Relaxed structures: Fm-3m Pd(100) on I4/mmm Sr2TiO4(001)

2 cells of Pd(100) on 1 of Sr2TiO4(001), with [010] along [010]; the film is strained by −0.4% and −0.4% in the plane and +0.8% along its normal. The learned potential PET-MAD placed the film on the substrate, for up to three pairs of terminations. DFT then relaxed up to 6 Å on each side of the interface, with the rest of the substrate held and the rest of the film rigid, and the same atoms of each slab alone.

The interface (O12Pd12Sr6Ti3), relaxed in r2SCAN+rVV10:
33
Lattice="3.8813 0 0 0 3.8813 0 0 0 43.2" pbc="T T F"
O 3.874 3.88 7.249
Sr 1.946 1.946 7.416
Ti 0.002 0.004 9.189
O 1.937 0.001 9.203
O 3.878 1.942 9.201
Sr 1.942 1.944 11.048
O 3.876 0.001 11.202
O 1.941 1.941 13.515
Sr 0 0 13.674
O 1.941 0 15.505
O 0 1.941 15.505
Ti 1.941 1.941 15.505
Sr 0 0 17.336
O 1.941 1.941 17.495
O 0.001 3.88 19.803
Sr 1.94 1.94 19.962
O 0.001 1.939 21.777
O 1.942 3.88 21.777
Ti 3.881 3.88 21.783
Sr 1.94 1.94 23.588
O 0.002 3.879 23.759
Pd 0.006 3.87 25.942
Pd 1.947 1.928 26.375
Pd 0.006 1.928 28.169
Pd 1.947 3.869 28.169
Pd 1.947 1.928 30.11
Pd 0.006 3.869 30.14
Pd 0.006 1.928 32.081
Pd 1.947 3.869 32.081
Pd 1.947 1.927 34.026
Pd 0.006 3.868 34.026
Pd 0.005 1.926 35.958
Pd 1.946 3.867 35.958

The strained slab of Fm-3m Pd(100) alone (Pd12), relaxed in r2SCAN+rVV10:
12
Lattice="3.8813 0 0 0 3.8813 0 0 0 23.04" pbc="T T F"
Pd 1.947 1.927 6.653
Pd 0.007 3.869 6.652
Pd 0.006 1.928 8.6
Pd 1.947 3.868 8.6
Pd 1.946 1.928 10.549
Pd 0.006 3.868 10.549
Pd 0.006 1.927 12.492
Pd 1.946 3.868 12.492
Pd 1.946 1.926 14.436
Pd 0.005 3.867 14.436
Pd 0.005 1.925 16.368
Pd 1.946 3.866 16.368
